Relaxed structures from a DFT study of randomly placed Ti vacancies in TiAl (P4/mmm); 5.9 per 100 lattice sites, or 12% of the Ti sites

They can include metastable forms, forms that only their symmetry keeps from distorting, and reference structures, such as a clean host or a free molecule. Many lattices were held, and may come from another functional. Learned potentials proposed many of the starting structures, and made any amorphous part.

A periodic cell (102 Al and 90 Ti atoms), relaxed in PBEsol with the lattice free:
192
Lattice="-0.0126 11.267 -7.7987 -14.0979 -2.8062 -3.9066 -5.6389 8.4541 11.6942" pbc="T T T"
Ti -12.72 7.04 -9.722
Al -5.648 8.503 -7.88
Al -14.124 5.633 -7.803
Al -14.132 8.487 -7.828
Al -8.48 8.51 -7.768
Al -11.307 5.692 -7.748
Al -11.255 8.487 -7.718
Ti -4.212 9.893 -5.963
Ti -12.764 1.439 -5.901
Ti -9.911 4.286 -5.876
Ti -7.068 4.313 -5.881
Ti -15.547 7.045 -5.895
Ti -12.769 7.051 -5.89
Ti -7.011 7.106 -5.907
Ti -4.212 7.078 -5.91
Ti -15.546 9.872 -5.86
Ti -12.734 9.91 -5.899
Ti -1.448 9.882 -5.868
Ti -7.014 9.954 -5.891
Ti -4.281 12.688 -5.824
Al -5.642 2.835 -4.084
Al -11.255 8.461 -4.077
Al -11.297 0.023 -3.963
Al -8.471 2.815 -4.043
Al -11.353 2.885 -3.974
Al -14.12 5.64 -3.952
Al -11.323 5.67 -4.015
Al -8.491 5.72 -4.019
Al -5.626 5.664 -4.004
Al -2.839 5.651 -3.979
Al -8.475 8.493 -4.032
Al -11.269 11.254 -3.957
Al -14.14 0.022 -3.933
Al -14.138 2.835 -3.938
Al -0.037 5.664 -3.914
Al -14.125 8.457 -3.939
Al -5.646 8.495 -3.939
Al -2.842 8.461 -3.935
Al -16.919 11.256 -3.891
Al -14.09 11.266 -3.921
Al -8.447 11.264 -3.922
Al -5.662 11.276 -3.879
Al -2.865 11.268 -3.906
Al -11.253 14.049 -3.862
Al -16.925 14.083 -3.885
Al -14.089 14.067 -3.873
Al -2.851 14.082 -3.887
Al -8.438 14.041 -3.83
Al -5.662 14.067 -3.84
Ti -7.043 4.22 -2.153
Ti -9.854 1.402 -2.06
Ti -7.056 1.426 -2.072
Ti -4.266 1.454 -2.141
Ti -9.896 4.294 -2.091
Ti -12.679 7.042 -2.068
Ti -12.657 -1.365 -1.984
Ti -9.845 -1.407 -2.002
Ti -12.71 1.483 -2.005
Ti -15.502 4.24 -1.989
Ti -4.275 4.246 -1.979
Ti -1.482 4.243 -2.026
Ti -4.249 7.018 -2.039
Ti -1.425 7.043 -1.952
Ti -9.899 7.089 -2.026
Ti -7.087 7.052 -2.014
Ti -12.677 9.837 -1.991
Ti -9.888 9.803 -2.019
Ti -15.475 9.86 -1.956
Ti -15.541 1.422 -1.94
Ti -12.702 4.283 -1.933
Ti -15.5 7.055 -1.887
Ti -4.26 9.836 -1.909
Ti -7.088 9.896 -1.926
Ti -15.472 12.635 -1.937
Ti -12.684 12.607 -1.932
Ti -9.826 12.573 -1.913
Ti -4.293 12.644 -1.899
Ti -15.554 15.415 -1.919
Ti -12.703 15.386 -1.898
Ti -9.857 15.419 -1.888
Ti -7.041 15.438 -1.863
Ti -4.218 15.474 -1.912
Al -5.627 0.046 -0.096
Al -2.835 0.027 -0.11
Al -5.666 2.841 -0.065
Al -2.854 2.806 -0.053
Al -8.456 2.868 -0.066
Al -14.099 0.031 -0.029
Al -11.257 0.032 -0.011
Al -8.456 0.034 -0.036
Al -14.093 2.868 0.012
Al -11.244 2.86 -0.028
Al -8.476 5.628 -0.024
Al -5.678 5.628 -0.025
Al -2.859 5.638 -0.014
Al -11.275 5.68 0.02
Al -8.501 8.429 0.034
Al -5.664 8.417 0.011
Al -2.84 8.424 0.001
Al -2.823 11.249 0.012
Al -16.882 11.254 0.038
Al -5.692 11.261 0.043
Al -14.107 14.025 0.045
Al -11.289 14.009 0.041
Al -8.41 13.99 0.025
Al -5.637 14.042 0.034
Al -16.934 14.087 0.004
Al -8.416 16.893 0.014
Al -16.902 5.655 0.075
Al -14.069 5.678 0.051
Al -14.069 8.449 0.061
Al -11.293 8.424 0.052
Al -16.895 8.458 0.068
Al -14.083 11.236 0.076
Al -11.281 11.193 0.056
Al -8.48 11.189 0.05
Ti -15.48 1.421 1.944
Ti -9.821 1.422 1.943
Ti -1.453 1.401 1.902
Ti -12.653 1.457 1.935
Ti -7.041 1.45 1.882
Ti -4.251 4.226 1.934
Ti -4.205 9.831 1.945
Ti -9.815 12.619 1.924
Ti -18.33 12.704 1.907
Ti -12.734 15.523 1.912
Ti -9.874 15.461 1.946
Ti -7.017 15.486 1.876
Ti -15.541 15.565 1.905
Ti -9.849 4.232 1.989
Ti -12.653 4.288 2.039
Ti -7.064 6.995 1.953
Ti -15.482 7.058 2.04
Ti -7.038 9.821 2.009
Ti -18.339 9.903 1.958
Ti -4.228 12.631 1.972
Ti -4.205 15.482 1.975
Ti -7.048 4.226 2.053
Ti -15.484 4.267 2.05
Ti -9.89 7.015 2.112
Ti -4.254 7.039 2.055
Ti -12.684 9.8 2.092
Ti -9.918 9.841 2.139
Ti -15.472 9.85 2.113
Ti -12.657 12.614 2.096
Ti -15.528 12.725 2.071
Ti -12.709 7.081 2.181
Al -8.439 14.071 3.848
Al -8.439 16.948 3.774
Al -5.656 16.931 3.839
Al -2.807 5.648 3.938
Al -16.907 5.665 3.947
Al -16.947 8.443 3.929
Al -16.989 11.335 3.94
Al -8.436 11.3 3.919
Al -5.615 11.257 3.924
Al -11.252 14.094 3.905
Al -5.647 14.071 3.858
Al -14.128 14.176 3.935
Al -8.419 5.606 4
Al -5.65 5.634 3.992
Al -8.394 8.407 3.984
Al -5.621 8.44 3.974
Al -14.092 11.262 4.019
Al -11.272 5.628 4.059
Al -14.1 5.674 4.105
Al -11.249 11.283 4.053
Al -14.1 8.437 4.193
Al -11.328 8.427 4.162
Ti -18.396 4.268 5.778
Ti -15.639 9.944 5.843
Ti -7.024 9.862 5.842
Ti -7.067 12.698 5.823
Ti -7.045 15.529 5.758
Ti -9.738 7.007 5.914
Ti -4.226 7.041 5.887
Ti -18.33 7.061 5.864
Ti -9.765 9.863 5.854
Al -14.12 8.443 7.536
Al -11.349 8.453 7.572
Al -16.933 5.639 7.738
Al -11.302 5.641 7.723
Al -14.111 5.674 7.653
Al -5.62 8.469 7.75
Al -8.456 11.308 7.719
Al -5.641 11.275 7.748
Al -5.646 5.646 7.784
Al -8.376 8.415 7.761
Ti -12.748 7.114 9.621
Ti -9.879 7.074 9.608
Ti -7.029 9.839 9.644
Al -5.664 8.458 11.649

A periodic cell (102 Al and 90 Ti atoms), relaxed in PBEsol with the lattice free:
192
Lattice="-0.001 8.4248 -11.8482 -14.0246 -2.8143 -3.9543 -5.6064 11.2441 7.9055" pbc="T T T"
Ti -12.627 6.993 -13.792
Ti -9.811 7.011 -13.809
Al -14.015 5.583 -11.851
Al -11.215 5.581 -11.868
Al -8.389 5.583 -11.867
Al -8.408 8.41 -11.858
Al -5.599 8.395 -11.856
Al -14.019 8.413 -11.829
Al -11.234 8.415 -11.837
Al -2.782 8.395 -11.847
Ti -9.816 4.192 -9.889
Ti -15.44 7.006 -9.87
Ti -12.618 7.022 -9.906
Ti -9.808 7.016 -9.897
Ti -6.992 7.014 -9.879
Ti -4.197 6.984 -9.889
Ti -15.418 9.81 -9.888
Ti -9.85 9.79 -9.876
Ti -7.016 9.805 -9.894
Ti -4.212 9.813 -9.873
Ti -1.404 9.794 -9.851
Ti -12.658 12.569 -9.892
Ti -9.853 12.561 -9.862
Ti -12.612 4.199 -9.844
Ti -1.376 6.974 -9.83
Ti -15.44 12.626 -9.835
Al -11.24 14.048 -8.013
Al -8.437 14.071 -8.036
Al -14.01 0.018 -7.916
Al -14.029 2.784 -7.922
Al -11.201 2.788 -7.927
Al -8.413 2.815 -7.935
Al -14.027 5.62 -7.906
Al -11.204 5.628 -7.906
Al -8.4 5.616 -7.911
Al -5.586 5.598 -7.929
Al -2.788 5.565 -7.912
Al -14.017 8.438 -7.92
Al -11.247 8.429 -7.923
Al -8.419 8.415 -7.9
Al -5.617 8.417 -7.899
Al -2.804 8.39 -7.898
Al -16.833 11.236 -7.911
Al -14.007 11.204 -7.909
Al -11.268 11.23 -7.901
Al -8.434 11.222 -7.917
Al -5.613 11.221 -7.9
Al -2.809 11.224 -7.885
Al -16.85 14.043 -7.881
Al -13.978 14.047 -7.929
Al -5.618 14.083 -7.916
Al -2.831 14.055 -7.861
Ti -9.816 15.448 -6.067
Ti -12.617 1.395 -5.951
Ti -7.037 1.431 -5.976
Ti -15.429 4.189 -5.957
Ti -9.795 4.206 -5.958
Ti -6.963 4.221 -5.971
Ti -12.628 7.046 -5.951
Ti -4.211 6.985 -5.964
Ti -9.858 9.824 -5.991
Ti -15.404 12.643 -5.979
Ti -7.026 12.664 -6.031
Ti -9.819 1.424 -5.891
Ti -12.613 4.233 -5.94
Ti -4.158 4.207 -5.89
Ti -15.432 7.004 -5.917
Ti -9.815 7.032 -5.873
Ti -7.02 7.027 -5.91
Ti -1.397 6.994 -5.923
Ti -15.398 9.834 -5.91
Ti -4.229 9.813 -5.923
Ti -12.598 9.862 -5.865
Ti -7.054 9.852 -5.866
Ti -4.234 12.645 -5.898
Ti -18.234 12.671 -5.87
Ti -9.806 12.651 -5.905
Ti -15.385 15.431 -5.944
Ti -12.545 15.425 -5.949
Ti -7.048 15.437 -5.941
Al -2.798 5.62 -3.952
Al -16.835 8.434 -3.951
Al -2.805 11.241 -3.951
Al -13.996 14.023 -3.965
Al -5.61 14.064 -3.97
Al -11.187 16.831 -3.955
Al -5.591 16.84 -3.958
Al -14.021 -0.029 -3.937
Al -11.221 -0.012 -3.936
Al -8.418 0.014 -3.948
Al -14.018 2.821 -3.936
Al -11.218 2.833 -3.932
Al -8.404 2.835 -3.933
Al -5.605 2.807 -3.947
Al -2.802 2.819 -3.949
Al -16.826 5.626 -3.938
Al -14.018 5.615 -3.932
Al -11.22 5.621 -3.924
Al -8.414 5.618 -3.925
Al -5.612 5.624 -3.933
Al -14.015 8.432 -3.928
Al -11.216 8.439 -3.91
Al -5.627 8.425 -3.933
Al -2.828 8.409 -3.944
Al -8.442 8.459 -3.902
Al -11.194 11.245 -3.919
Al -16.827 11.255 -3.945
Al -14.03 11.269 -3.929
Al -8.426 11.255 -3.92
Al -5.65 11.26 -3.929
Al -16.802 14.034 -3.946
Al -11.184 14.043 -3.947
Al -8.421 14.041 -3.942
Al -8.404 16.837 -3.947
Al -5.599 19.628 -3.917
Ti -12.621 1.394 -1.991
Ti -7.005 1.406 -1.961
Ti -1.404 1.428 -2.018
Ti -4.178 4.209 -2.003
Ti -18.256 9.848 -2.022
Ti -12.62 9.831 -1.962
Ti -4.221 9.849 -1.989
Ti -15.438 9.861 -1.97
Ti -7.038 9.852 -1.956
Ti -9.799 12.649 -2.006
Ti -18.217 12.659 -1.982
Ti -4.223 12.67 -2.024
Ti -12.587 15.438 -2.007
Ti -7.008 15.426 -2.033
Ti -15.399 1.388 -1.948
Ti -9.833 1.419 -1.949
Ti -4.209 1.395 -1.935
Ti -15.47 4.214 -1.921
Ti -12.643 4.201 -1.889
Ti -7.009 4.233 -1.904
Ti -1.39 4.216 -1.925
Ti -9.815 4.252 -1.902
Ti -15.381 7.028 -1.928
Ti -12.584 7.01 -1.913
Ti -7.06 7.034 -1.93
Ti -4.243 7.027 -1.898
Ti -9.827 7.067 -1.9
Ti -12.636 12.648 -1.949
Al -8.404 11.294 -0.055
Al -11.162 14.074 -0.061
Al -14.04 2.783 0.029
Al -11.247 2.775 0.036
Al -8.419 2.8 0.017
Al -5.592 2.81 0.011
Al -2.798 2.802 0.016
Al -16.843 5.597 0.029
Al -5.631 5.622 0.044
Al -2.806 5.618 0.019
Al -16.824 8.437 0.005
Al -14.006 8.435 0.039
Al -5.642 8.463 0.03
Al -11.185 11.243 -0.048
Al -16.836 11.252 -0.022
Al -14.04 11.261 -0.029
Al -5.623 11.288 -0.042
Al -8.387 14.07 -0.047
Al -5.63 14.069 -0.016
Al -5.619 16.829 0.032
Al -14.022 5.623 0.067
Al -11.225 5.645 0.136
Al -8.438 5.659 0.131
Al -11.205 8.411 0.125
Al -8.449 8.446 0.098
Ti -4.254 7.034 1.94
Ti -15.433 9.879 1.941
Ti -7.013 9.938 1.903
Ti -9.785 12.684 1.866
Ti -6.984 4.179 1.974
Ti -4.194 4.234 2.03
Ti -18.228 6.978 1.957
Ti -15.443 7.039 2.009
Ti -18.234 9.793 2.027
Ti -4.185 9.819 2.022
Ti -12.625 9.89 1.959
Ti -9.826 9.913 2.007
Ti -7.006 12.735 2.025
Al -11.221 8.4 3.819
Al -8.4 8.422 3.816
Al -14.01 8.432 3.916
Al -5.637 8.416 3.914
Al -5.599 11.244 3.946
Al -11.213 11.28 3.947
Al -8.413 11.269 3.944
Al -16.825 8.414 3.98
Ti -12.613 9.814 5.867
Ti -9.804 9.81 5.897
Ti -6.98 9.827 5.901

A periodic cell (102 Al and 90 Ti atoms), relaxed in PBEsol with the lattice free:
192
Lattice="11.2039 8.3949 -3.9721 -5.6106 11.1957 7.9269 8.4032 -2.8094 11.8957" pbc="T T T"
Ti 9.805 9.784 -2.1
Ti 9.755 6.949 -2.044
Al 8.39 5.599 -0.056
Al 8.401 8.382 -0.065
Al 2.805 2.787 -0.024
Al 5.617 5.607 -0.034
Al 5.601 8.389 -0.042
Al 11.188 8.389 -0.045
Al 8.396 11.187 -0.034
Al 8.382 13.977 -0.001
Ti 1.435 1.393 1.938
Ti 1.362 4.209 1.927
Ti 4.185 4.165 1.939
Ti 7.012 4.236 1.947
Ti 9.827 4.174 1.921
Ti 4.211 7.002 1.948
Ti 9.78 6.989 1.917
Ti 7.011 9.769 1.878
Ti 4.214 1.376 1.995
Ti 1.386 7.023 2.012
Ti 7.005 7.019 2.031
Ti 12.589 6.984 1.992
Ti 9.788 9.784 2.034
Ti 12.602 9.773 1.955
Ti 9.775 12.624 1.97
Ti 7.081 15.345 1.985
Ti 4.217 9.835 2.065
Ti 6.953 12.54 2.06
Al 2.797 -0.034 3.941
Al -0.024 2.786 3.946
Al 2.792 2.787 3.949
Al 2.787 13.98 3.944
Al 5.557 13.992 3.923
Al 8.394 13.976 3.941
Al 5.588 16.759 3.857
Al 5.613 2.792 3.951
Al 8.41 2.806 3.964
Al -0.029 5.603 3.971
Al 2.78 5.598 3.956
Al 5.589 5.598 3.961
Al 8.41 5.595 3.965
Al 11.197 5.582 3.963
Al 14.004 5.595 3.989
Al -0.015 8.407 3.974
Al 2.802 8.411 3.97
Al 5.608 8.419 3.989
Al 8.394 8.403 3.991
Al 11.201 8.388 3.971
Al 14.014 8.381 3.972
Al 5.587 11.2 3.995
Al 8.377 11.173 3.99
Al 11.195 11.195 3.963
Al 2.815 11.256 3.983
Ti 7.05 15.365 5.846
Ti 7.012 1.397 5.929
Ti 1.385 4.181 5.947
Ti 4.188 4.189 5.931
Ti 1.319 6.984 5.95
Ti 4.18 6.999 5.941
Ti 6.987 7.022 5.944
Ti 1.412 9.829 5.888
Ti 4.252 9.816 5.948
Ti 6.973 12.568 5.94
Ti 9.783 12.66 5.89
Ti 1.394 15.4 5.879
Ti 4.218 15.383 5.913
Ti 6.965 18.171 5.859
Ti 4.227 1.376 5.965
Ti 6.995 4.181 5.975
Ti 9.821 4.202 5.964
Ti 12.609 4.158 5.983
Ti 9.797 6.995 5.964
Ti 12.587 6.987 5.955
Ti 15.403 7.005 6.027
Ti -1.398 9.749 5.963
Ti 9.798 9.796 5.95
Ti 12.637 9.792 5.987
Ti 1.408 12.608 5.997
Al 13.986 2.735 7.899
Al 2.8 2.787 7.931
Al 5.61 2.789 7.946
Al 11.213 2.777 7.93
Al 16.803 5.548 7.893
Al -0.042 5.612 7.906
Al 2.774 5.6 7.918
Al 5.578 5.597 7.928
Al 8.392 5.606 7.935
Al 11.208 5.586 7.94
Al -2.775 8.355 7.892
Al -0.009 8.394 7.902
Al 2.782 8.402 7.904
Al 5.597 8.405 7.899
Al 8.376 8.414 7.896
Al 11.208 8.407 7.931
Al 16.809 8.419 7.922
Al -2.782 11.193 7.888
Al -0.004 11.19 7.89
Al 2.825 11.205 7.886
Al 5.608 11.187 7.886
Al 8.392 11.205 7.88
Al 11.198 11.226 7.92
Al 0 13.986 7.899
Al 2.815 13.996 7.885
Al 5.601 13.984 7.877
Al 8.406 14.004 7.89
Al 11.173 14.004 7.91
Al 5.617 16.775 7.88
Al 8.398 16.762 7.883
Al 5.617 -0.008 7.962
Al 8.411 0.005 7.963
Al 8.4 2.79 7.951
Al 14.029 5.557 7.957
Al 14.03 8.422 7.971
Al 14.01 11.189 7.959
Ti -1.408 9.748 9.843
Ti 4.227 9.811 9.832
Ti 9.77 9.811 9.819
Ti 6.964 12.569 9.815
Ti 7.016 -1.387 9.908
Ti 4.238 1.401 9.899
Ti 9.8 1.403 9.889
Ti 1.383 4.21 9.908
Ti 4.192 4.176 9.942
Ti 6.996 4.189 9.91
Ti 9.795 4.214 9.91
Ti 12.63 4.156 9.884
Ti 1.318 7.004 9.863
Ti 4.161 6.995 9.921
Ti 6.977 7.02 9.871
Ti 12.613 6.986 9.869
Ti 15.405 6.988 9.913
Ti 1.414 9.777 9.919
Ti 1.415 12.598 9.851
Ti 12.609 12.62 9.942
Ti 7.033 15.365 9.921
Ti 9.784 18.15 9.866
Ti 12.607 1.359 9.96
Ti 9.79 7.03 9.951
Ti 7.02 9.805 9.993
Ti 12.592 9.828 9.962
Ti 4.223 12.588 9.969
Ti 9.781 12.606 9.964
Ti 9.819 15.396 9.995
Al 8.386 0.014 11.853
Al 5.586 2.769 11.902
Al 8.383 2.788 11.867
Al 11.195 2.803 11.882
Al 2.775 5.596 11.904
Al 5.584 5.601 11.902
Al 8.389 5.617 11.898
Al 11.215 5.609 11.892
Al -0.013 8.376 11.881
Al 2.79 8.39 11.91
Al 5.594 8.391 11.921
Al 8.405 8.41 11.927
Al 11.196 8.409 11.903
Al 13.997 8.398 11.868
Al 0.006 11.17 11.885
Al 2.816 11.168 11.911
Al 5.612 11.197 11.933
Al 8.399 11.199 11.91
Al 11.165 11.197 11.927
Al 13.995 11.202 11.936
Al 8.369 13.946 11.943
Al 5.61 13.984 11.915
Al 11.229 13.949 12.025
Al 13.992 13.961 11.992
Al 11.203 16.779 11.957
Ti 6.99 4.174 13.812
Ti 12.554 9.819 13.827
Ti 6.955 1.413 13.913
Ti 4.196 4.163 13.934
Ti 1.361 6.962 13.918
Ti 4.151 6.975 13.922
Ti 9.814 7.032 13.869
Ti 7.054 9.846 13.874
Ti 9.734 12.519 13.872
Ti 4.2 12.593 13.902
Ti 9.773 15.369 13.855
Ti 6.993 7.006 13.955
Ti 1.405 9.775 13.954
Ti 4.251 9.776 13.965
Al 11.234 13.941 15.718
Al 13.978 16.754 15.788
Al 5.614 5.56 15.897
Al 2.789 8.364 15.921
Al 5.638 8.4 15.905
Al 8.402 8.434 15.882
Al 5.644 11.196 15.867
Al 8.396 11.159 15.889
Ti 4.218 6.991 17.839
Ti 4.216 9.796 17.845
